Relaxed structures: I41/amd WB(001) on P63/mmc Dy(0001)

8 cells of WB(001) on 7 of Dy(0001), with [100] along [1-100]; the film is strained by +1.4% and +0.4% in the plane and −0.5% along its normal. The learned potential PET-MAD placed the film on the substrate, for up to three pairs of terminations. DFT then relaxed up to 6 Å on each side of the interface, with the rest of the substrate held and the rest of the film rigid, and the same atoms of each slab alone.

The interface (48 B, 35 Dy and 48 W atoms), relaxed in r2SCAN+rVV10:
131
Lattice="0 6.2698 0 -12.6696 -3.1349 0 0 0 38.4" pbc="T T F"
Dy -10.86 -2.103 6.778
Dy -9.05 1.032 6.778
Dy -5.43 1.032 6.778
Dy -1.81 1.032 6.778
Dy -7.24 4.167 6.778
Dy -3.62 4.167 6.778
Dy 0 4.167 6.778
Dy -9.049 -1.048 9.521
Dy -5.429 -1.048 9.521
Dy -10.859 2.087 9.521
Dy -7.239 2.087 9.521
Dy -3.619 2.087 9.521
Dy 0.001 2.087 9.521
Dy -1.809 5.222 9.521
Dy -10.86 -2.09 12.381
Dy -9.05 1.045 12.381
Dy -5.43 1.045 12.381
Dy -1.81 1.045 12.381
Dy -7.24 4.18 12.381
Dy -3.62 4.18 12.381
Dy 0 4.18 12.381
Dy -9.072 -1.005 15.144
Dy -5.427 -1.028 15.136
Dy -7.221 2.104 15.138
Dy -3.621 2.101 15.136
Dy -1.778 5.259 15.139
Dy -10.825 2.136 15.155
Dy -0.02 2.128 15.155
Dy -10.983 -2.171 18.132
Dy -12.54 0.967 18.122
Dy -8.933 0.965 18.148
Dy -1.904 0.966 18.148
Dy -7.304 4.112 18.083
Dy -3.554 4.115 18.076
Dy -5.415 0.991 18.154
B -5.394 4.103 20.198
B -8.587 4.103 20.326
B -2.196 4.104 20.302
B -11.743 -2.168 20.479
B -11.705 0.966 20.458
B -8.55 0.966 20.543
B -2.23 0.966 20.548
B -5.391 0.966 20.562
W -10.148 -0.595 20.774
W -6.981 -0.587 20.765
W -3.803 -0.587 20.763
W -10.146 2.528 20.772
W -6.981 2.521 20.76
W -3.802 2.522 20.758
W -0.634 2.526 20.77
W -0.632 5.676 20.771
W -8.552 4.102 22.643
W -5.391 4.102 22.609
W -2.229 4.102 22.636
W -11.717 -2.166 22.692
W -11.735 0.969 22.685
W -8.563 0.969 22.712
W -5.391 0.97 22.717
W -2.22 0.969 22.714
B -10.14 -0.601 23.297
B -6.973 -0.607 23.287
B -3.809 -0.607 23.285
B -10.141 2.538 23.298
B -6.973 2.543 23.288
B -3.808 2.543 23.286
B -0.641 2.539 23.297
B -0.642 5.668 23.296
B -3.811 4.103 24.348
B -10.136 -2.166 24.378
B -10.144 0.968 24.395
B -6.974 0.968 24.403
B -3.808 0.968 24.403
B -0.639 0.968 24.398
B -6.97 4.104 24.351
B -0.646 4.103 24.374
W -11.726 -0.598 25.088
W -8.555 -0.613 25.085
W -5.391 -0.621 25.079
W -11.726 2.534 25.087
W -8.555 2.55 25.084
W -5.39 2.557 25.079
W -2.227 2.552 25.083
W -2.228 5.654 25.083
W -10.142 -2.167 26.836
W -10.142 0.968 26.836
W -6.975 0.968 26.836
W -3.808 0.968 26.836
W -0.64 0.968 26.836
W -6.975 4.103 26.836
W -3.808 4.103 26.836
W -0.64 4.103 26.836
B -11.726 -0.599 27.52
B -8.558 -0.599 27.52
B -5.391 -0.599 27.52
B -11.726 2.536 27.52
B -8.558 2.536 27.52
B -5.391 2.536 27.52
B -2.223 2.536 27.52
B -2.223 5.671 27.52
B -10.142 -0.6 28.609
B -6.974 -0.6 28.609
B -3.807 -0.6 28.609
B -10.142 2.535 28.609
B -6.974 2.535 28.609
B -3.807 2.535 28.609
B -0.639 2.535 28.609
B -0.639 5.67 28.609
W -11.723 -2.168 29.235
W -11.723 0.967 29.235
W -8.556 0.967 29.235
W -5.389 0.967 29.235
W -2.221 0.967 29.235
W -8.556 4.102 29.235
W -5.389 4.102 29.235
W -2.221 4.102 29.235
W -10.142 -0.602 31.043
W -6.974 -0.602 31.043
W -3.807 -0.602 31.043
W -10.142 2.533 31.043
W -6.974 2.533 31.043
W -3.807 2.533 31.043
W -0.639 2.533 31.043
W -0.639 5.668 31.043
B -11.724 -2.167 31.527
B -11.724 0.968 31.527
B -8.557 0.968 31.527
B -5.389 0.968 31.527
B -2.222 0.968 31.527
B -8.557 4.103 31.527
B -5.389 4.103 31.527
B -2.222 4.103 31.527

The strained slab of I41/amd WB(001) alone (48 B and 48 W atoms), relaxed in r2SCAN+rVV10:
96
Lattice="0 6.2698 0 -12.6696 -3.1349 0 0 0 25.6" pbc="T T F"
B -11.724 -2.17 7.251
B -11.724 0.965 7.251
B -8.557 0.965 7.251
B -5.389 0.965 7.251
B -2.222 0.965 7.251
B -8.557 4.1 7.251
B -5.389 4.1 7.251
B -2.222 4.1 7.251
W -10.14 -0.602 7.695
W -6.973 -0.603 7.695
W -3.805 -0.602 7.695
W -10.14 2.532 7.695
W -6.973 2.532 7.695
W -3.805 2.533 7.695
W -0.638 2.533 7.695
W -0.638 5.667 7.695
W -11.724 -2.17 9.517
W -11.724 0.965 9.517
W -8.557 0.965 9.517
W -5.389 0.965 9.517
W -2.222 0.965 9.517
W -8.557 4.1 9.517
W -5.389 4.1 9.517
W -2.222 4.1 9.517
B -10.14 -0.603 10.159
B -6.973 -0.603 10.158
B -3.806 -0.603 10.159
B -10.14 2.532 10.159
B -6.973 2.532 10.158
B -3.806 2.532 10.159
B -0.638 2.532 10.158
B -0.638 5.667 10.158
B -10.14 -2.17 11.237
B -10.14 0.965 11.237
B -6.973 0.965 11.237
B -3.806 0.965 11.237
B -0.638 0.965 11.237
B -6.973 4.1 11.237
B -3.806 4.1 11.237
B -0.638 4.1 11.237
W -11.724 -0.603 11.915
W -8.556 -0.603 11.915
W -5.389 -0.603 11.915
W -11.724 2.532 11.915
W -8.556 2.532 11.915
W -5.389 2.532 11.915
W -2.222 2.532 11.915
W -2.222 5.667 11.915
W -10.14 -2.17 13.68
W -10.14 0.965 13.68
W -6.973 0.965 13.68
W -3.806 0.965 13.68
W -0.638 0.965 13.68
W -6.973 4.1 13.68
W -3.806 4.1 13.68
W -0.638 4.1 13.68
B -11.724 -0.603 14.364
B -8.556 -0.602 14.364
B -5.389 -0.603 14.364
B -11.724 2.532 14.364
B -8.556 2.532 14.364
B -5.389 2.532 14.364
B -2.221 2.532 14.364
B -2.221 5.667 14.364
B -10.14 -0.603 15.453
B -6.972 -0.603 15.453
B -3.805 -0.603 15.453
B -10.14 2.532 15.453
B -6.972 2.532 15.453
B -3.805 2.532 15.453
B -0.637 2.532 15.453
B -0.637 5.667 15.453
W -11.721 -2.171 16.078
W -11.721 0.964 16.078
W -8.554 0.964 16.078
W -5.387 0.964 16.078
W -2.219 0.964 16.078
W -8.554 4.099 16.078
W -5.387 4.099 16.078
W -2.219 4.099 16.078
W -10.139 -0.605 17.887
W -6.972 -0.605 17.887
W -3.805 -0.605 17.887
W -10.139 2.53 17.887
W -6.972 2.53 17.887
W -3.805 2.53 17.887
W -0.637 2.53 17.887
W -0.637 5.665 17.887
B -11.722 -2.171 18.371
B -11.722 0.964 18.371
B -8.555 0.964 18.371
B -5.388 0.964 18.371
B -2.22 0.964 18.371
B -8.555 4.099 18.371
B -5.388 4.099 18.371
B -2.22 4.099 18.371
